Relaxed crystal structures

Mg5Se4S (Immm), relaxed in r2SCAN:
{"group": "Immm", "cell": {"a": 3.83, "b": 5.422, "c": 19.167}, "sites": [["Mg", "2a", 0, 0, 0], ["Mg", "4i", 0, 0, 0.2016], ["Mg", "4i", 0, 0, 0.4055], ["Se", "4j", 0.5, 0, 0.0991], ["Se", "4j", 0.5, 0, 0.302], ["S", "2d", 0.5, 0, 0.5]]}

ScO2H (R-3m), relaxed in r2SCAN:
{"group": "R-3m", "cell": {"a": 3.212, "c": 13.431}, "sites": [["Sc", "3a", 0, 0, 0], ["H", "3b", 0, 0, 0.5], ["O", "6c", 0, 0, 0.4102]]}
